Relaxed surfaces of TiTe5 (Cmcm)

Miller indices refer to the conventional cell with roughly a = 3.9 Å, b = 15.4 Å, c = 13.7 Å. A slab's termination, or an adsorbate's site, needn't be the most stable one. Unless it was free, the lattice is the bulk crystal's, which may come from another functional.

A (010) slab with O added as an adsorbate (1 O, 20 Te and 4 Ti atoms), relaxed in RPBE with the first 12 atoms held:
25
Lattice="7.7575 0 0 0 13.7007 0 0 0 19.6452" pbc="T T F"
Te 0 8.905 6.001
Te 3.879 8.905 6.001
Te 0 11.646 6.001
Te 3.879 11.646 6.001
Te 1.939 3.425 7.324
Te 5.818 3.425 7.324
Ti 1.939 10.275 7.637
Ti 5.818 10.275 7.637
Te 0 0.945 7.982
Te 3.879 0.945 7.982
Te 0 5.906 7.982
Te 3.879 5.906 7.982
Te 1.934 7.79 9.174
Te 5.823 7.79 9.174
Te 1.937 12.761 9.174
Te 5.82 12.761 9.174
Ti 3.879 3.428 9.488
Ti 0 3.345 9.584
Te 0 10.282 9.825
Te 3.879 10.297 9.822
O 0 2.272 10.923
Te 2.014 4.819 11.107
Te 5.743 4.819 11.107
Te 2.469 2.157 11.77
Te 5.288 2.157 11.77

A (010) slab (20 Te and 4 Ti atoms), relaxed in RPBE with the first 12 atoms held:
24
Lattice="7.7575 0 0 0 13.7007 0 0 0 19.6452" pbc="T T F"
Te 0 8.905 6.001
Te 3.879 8.905 6.001
Te 0 11.646 6.001
Te 3.879 11.646 6.001
Te 1.939 3.425 7.324
Te 5.818 3.425 7.324
Ti 1.939 10.275 7.637
Ti 5.818 10.275 7.637
Te 0 0.945 7.982
Te 3.879 0.945 7.982
Te 0 5.906 7.982
Te 3.879 5.906 7.982
Te 1.94 7.797 9.164
Te 5.817 7.797 9.164
Te 1.939 12.756 9.167
Te 5.819 12.756 9.167
Ti 0 3.429 9.507
Ti 3.879 3.427 9.507
Te 0 10.276 9.823
Te 3.879 10.276 9.823
Te 1.939 2.056 11.142
Te 5.818 2.056 11.142
Te 1.939 4.797 11.142
Te 5.818 4.797 11.142

A (010) slab with CO added as an adsorbate (1 C, 1 O, 20 Te and 4 Ti atoms), relaxed in RPBE with the first 12 atoms held:
26
Lattice="7.7575 0 0 0 13.7007 0 0 0 19.6452" pbc="T T F"
Te 0 8.905 6.001
Te 3.879 8.905 6.001
Te 0 11.646 6.001
Te 3.879 11.646 6.001
Te 1.939 3.425 7.324
Te 5.818 3.425 7.324
Ti 1.939 10.275 7.637
Ti 5.818 10.275 7.637
Te 0 0.945 7.982
Te 3.879 0.945 7.982
Te 0 5.906 7.982
Te 3.879 5.906 7.982
Te 1.94 7.797 9.166
Te 5.819 7.796 9.164
Te 1.94 12.754 9.166
Te 5.819 12.755 9.164
Ti 0.001 3.425 9.507
Ti 3.879 3.425 9.508
Te 0.001 10.275 9.823
Te 3.879 10.275 9.823
Te 1.939 2.055 11.143
Te 5.82 2.055 11.142
Te 1.939 4.795 11.143
Te 5.82 4.795 11.142
O 0.251 10.275 14.358
C 7.36 10.275 15.296

A (010) slab with H added as an adsorbate (1 H, 20 Te and 4 Ti atoms), relaxed in RPBE with the first 12 atoms held:
25
Lattice="7.7575 0 0 0 13.7007 0 0 0 19.6452" pbc="T T F"
Te 0 8.905 6.001
Te 3.879 8.905 6.001
Te 0 11.646 6.001
Te 3.879 11.646 6.001
Te 1.939 3.425 7.324
Te 5.818 3.425 7.324
Ti 1.939 10.275 7.637
Ti 5.818 10.275 7.637
Te 0 0.945 7.982
Te 3.879 0.945 7.982
Te 0 5.906 7.982
Te 3.879 5.906 7.982
Te 1.938 7.794 9.184
Te 5.82 7.794 9.184
Te 1.939 12.747 9.175
Te 5.818 12.747 9.175
Ti 0 3.396 9.498
Ti 3.879 3.429 9.463
Te 0 10.287 9.826
Te 3.879 10.274 9.826
H 0 2.209 10.969
Te 1.948 4.811 11.145
Te 5.809 4.811 11.145
Te 2.091 2.066 11.244
Te 5.666 2.066 11.244

A (010) slab with H added as an adsorbate (1 H, 20 Te and 4 Ti atoms), relaxed in RPBE with the first 12 atoms held:
25
Lattice="7.7575 0 0 0 13.7007 0 0 0 19.6452" pbc="T T F"
Te 0 8.905 6.001
Te 3.879 8.905 6.001
Te 0 11.646 6.001
Te 3.879 11.646 6.001
Te 1.939 3.425 7.324
Te 5.818 3.425 7.324
Ti 1.939 10.275 7.637
Ti 5.818 10.275 7.637
Te 0 0.945 7.982
Te 3.879 0.945 7.982
Te 0 5.906 7.982
Te 3.879 5.906 7.982
Te 1.94 7.799 9.208
Te 5.809 7.812 9.189
Te 1.967 12.714 9.204
Te 5.811 12.743 9.192
Ti 3.929 3.442 9.478
Ti 7.69 3.441 9.455
Te -0.001 10.277 9.826
Te 3.881 10.279 9.831
H 0.885 1.752 9.973
Te 1.914 4.782 11.086
Te 5.806 4.832 11.139
Te 5.846 2.088 11.209
Te 2.128 2.037 11.31

A (010) slab with H added as an adsorbate (1 H, 20 Te and 4 Ti atoms), relaxed in RPBE with the first 12 atoms held:
25
Lattice="7.7575 0 0 0 13.7007 0 0 0 19.6452" pbc="T T F"
Te 0 8.905 6.001
Te 3.879 8.905 6.001
Te 0 11.646 6.001
Te 3.879 11.646 6.001
Te 1.939 3.425 7.324
Te 5.818 3.425 7.324
Ti 1.939 10.275 7.637
Ti 5.818 10.275 7.637
Te 0 0.945 7.982
Te 3.879 0.945 7.982
Te 0 5.906 7.982
Te 3.879 5.906 7.982
Te 1.94 7.84 9.123
Te 5.819 7.794 9.167
Te 1.94 12.755 9.163
Te 5.818 12.754 9.167
Ti 0.028 3.397 9.558
Ti 3.849 3.397 9.559
Te 3.882 10.277 9.828
Te 7.754 10.278 9.828
Te 1.935 1.898 10.993
Te 1.936 5.01 11.145
Te 5.821 2.035 11.169
Te 5.819 4.768 11.185
H 1.941 4.323 12.697

A (010) slab with OH added as an adsorbate (1 H, 1 O, 20 Te and 4 Ti atoms), relaxed in RPBE with the first 12 atoms held:
26
Lattice="7.7575 0 0 0 13.7007 0 0 0 19.6452" pbc="T T F"
Te 0 8.905 6.001
Te 3.879 8.905 6.001
Te 0 11.646 6.001
Te 3.879 11.646 6.001
Te 1.939 3.425 7.324
Te 5.818 3.425 7.324
Ti 1.939 10.275 7.637
Ti 5.818 10.275 7.637
Te 0 0.945 7.982
Te 3.879 0.945 7.982
Te 0 5.906 7.982
Te 3.879 5.906 7.982
Te 1.931 7.822 9.143
Te 1.964 12.727 9.121
Te 5.814 7.795 9.152
Te 5.831 12.752 9.161
Ti 3.84 3.465 9.521
Ti 0.018 3.367 9.62
Te 0.001 10.289 9.829
Te 3.88 10.281 9.83
Te 2.031 4.801 11.092
Te 5.642 2.077 11.203
Te 5.834 4.799 11.165
Te 1.54 1.928 11.468
O 0.456 0.101 11.83
H 0.853 13.417 12.633

A (010) slab with OH added as an adsorbate (1 H, 1 O, 20 Te and 4 Ti atoms), relaxed in RPBE with the first 12 atoms held:
26
Lattice="7.7575 0 0 0 13.7007 0 0 0 19.6452" pbc="T T F"
Te 0 8.905 6.001
Te 3.879 8.905 6.001
Te 0 11.646 6.001
Te 3.879 11.646 6.001
Te 1.939 3.425 7.324
Te 5.818 3.425 7.324
Ti 1.939 10.275 7.637
Ti 5.818 10.275 7.637
Te 0 0.945 7.982
Te 3.879 0.945 7.982
Te 0 5.906 7.982
Te 3.879 5.906 7.982
Te 1.937 7.785 9.19
Te 5.82 7.785 9.19
Te 1.939 12.751 9.171
Te 5.819 12.751 9.171
Ti 0 3.439 9.474
Ti 3.879 3.4 9.518
Te 0 10.289 9.83
Te 3.879 10.281 9.83
O 0 2.234 11.014
Te 1.999 4.796 11.072
Te 5.759 4.796 11.072
Te 2.529 1.944 11.668
Te 5.228 1.944 11.668
H 0 2.76 11.835

A (010) slab with C added as an adsorbate (1 C, 20 Te and 4 Ti atoms), relaxed in RPBE with the first 12 atoms held:
25
Lattice="7.7575 0 0 0 13.7007 0 0 0 19.6452" pbc="T T F"
Te 0 8.905 6.001
Te 3.879 8.905 6.001
Te 0 11.646 6.001
Te 3.879 11.646 6.001
Te 1.939 3.425 7.324
Te 5.818 3.425 7.324
Ti 1.939 10.275 7.637
Ti 5.818 10.275 7.637
Te 0 0.945 7.982
Te 3.879 0.945 7.982
Te 0 5.906 7.982
Te 3.879 5.906 7.982
Te 1.946 7.808 9.136
Te 1.934 12.743 9.128
Te 5.824 7.79 9.198
Te 5.817 12.729 9.162
Ti 0.278 3.448 9.508
Ti 3.675 3.418 9.567
Te 3.881 10.272 9.826
Te 7.751 10.272 9.826
C 1.878 2.731 10.63
Te 5.868 4.479 11.229
Te 1.958 4.884 11.162
Te 5.195 1.771 11.513
Te 2.454 1.456 12.21
